Relaxed point defects in Co7NiSi16 (Fm-3m)

Each is one defect in a periodic cell, named by the atoms that it adds and removes. Nearby atoms may have rearranged, and its site needn't be the most stable one. Unless it was free, the lattice is the bulk crystal's, which may come from another functional.

One interstitial P atom (Co28Ni4PSi64), relaxed in r2SCAN with the lattice free:
97
Lattice="0 0 -10.6587 10.7309 0 0 0 -10.6587 0" pbc="T T T"
Si 4.087 -9.296 -9.306
Si 6.703 -9.295 -9.305
Si 4.014 -6.663 -9.334
Si 1.342 -6.648 -9.327
Si 6.676 -6.642 -9.337
Si 9.342 -6.642 -9.318
Si 1.342 -4.006 -9.327
Si 4.014 -3.991 -9.334
Si 6.676 -4.012 -9.337
Si 9.342 -4.012 -9.318
Si 4.087 -1.358 -9.306
Si 6.703 -1.359 -9.305
Si 9.269 -9.235 -9.245
Si 9.269 -1.419 -9.245
Si 1.425 -9.116 -9.126
Si 1.425 -1.538 -9.126
Co 2.689 -10.656 -8.074
Co 8.025 -10.656 -7.988
Co 5.362 -7.975 -7.985
Co 10.688 -7.99 -8
Co 2.659 -5.327 -8.016
Co 8.023 -5.327 -7.995
Co 5.362 -2.679 -7.985
Co 10.688 -2.664 -8
Si 1.342 -9.317 -6.658
Si 4.014 -9.324 -6.673
Si 6.676 -9.327 -6.652
Si 9.342 -9.308 -6.652
Si 1.315 -6.65 -6.66
Si 3.978 -6.674 -6.684
Si 6.701 -6.663 -6.673
Si 9.366 -6.647 -6.657
Si 1.315 -4.004 -6.66
Si 3.978 -3.98 -6.684
Si 6.701 -3.991 -6.673
Si 9.366 -4.007 -6.657
Si 1.342 -1.337 -6.658
Si 4.014 -1.33 -6.673
Si 6.676 -1.327 -6.652
Si 9.342 -1.346 -6.652
Co 5.319 -10.656 -5.337
Ni 10.72 -10.656 -5.337
Co 2.659 -8.006 -5.337
Co 8.023 -7.985 -5.337
Ni 5.328 -5.327 -5.337
Co 10.716 -5.327 -5.337
Co 8.023 -2.668 -5.337
Co 2.659 -2.648 -5.337
Si 1.342 -9.317 -4.016
Si 4.014 -9.324 -4.001
Si 6.676 -9.327 -4.022
Si 9.342 -9.308 -4.022
Si 1.315 -6.65 -4.014
Si 3.978 -6.674 -3.99
Si 6.701 -6.663 -4.001
Si 9.366 -6.647 -4.017
Si 1.315 -4.004 -4.014
Si 3.978 -3.98 -3.99
Si 6.701 -3.991 -4.001
Si 9.366 -4.007 -4.017
Si 1.342 -1.337 -4.016
Si 4.014 -1.33 -4.001
Si 6.676 -1.327 -4.022
Si 9.342 -1.346 -4.022
Co 8.025 -10.656 -2.686
Co 5.362 -7.975 -2.689
Co 10.688 -7.99 -2.674
Co 2.659 -5.327 -2.658
Co 8.023 -5.327 -2.678
Co 5.362 -2.679 -2.689
Co 10.688 -2.664 -2.674
Co 2.689 -10.656 -2.6
Si 1.425 -9.116 -1.548
Si 1.425 -1.538 -1.548
Si 4.087 -9.296 -1.368
Si 6.703 -9.295 -1.369
Si 9.269 -9.235 -1.429
Si 9.342 -6.642 -1.356
Si 9.342 -4.012 -1.356
Si 4.087 -1.358 -1.368
Si 6.703 -1.359 -1.369
Si 9.269 -1.419 -1.429
Si 4.014 -6.663 -1.34
Si 1.342 -6.648 -1.347
Si 6.676 -6.642 -1.337
Si 1.342 -4.006 -1.347
Si 4.014 -3.991 -1.34
Si 6.676 -4.012 -1.337
Co 1.891 -10.656 -0.008
Ni 5.416 -10.656 -0.008
P 10.51 -10.656 -0.008
Co 2.689 -8.064 -0.008
Co 8.025 -7.978 -0.008
Co 5.319 -5.327 -0.008
Ni 10.72 -5.327 -0.008
Co 8.025 -2.676 -0.008
Co 2.689 -2.59 -0.008
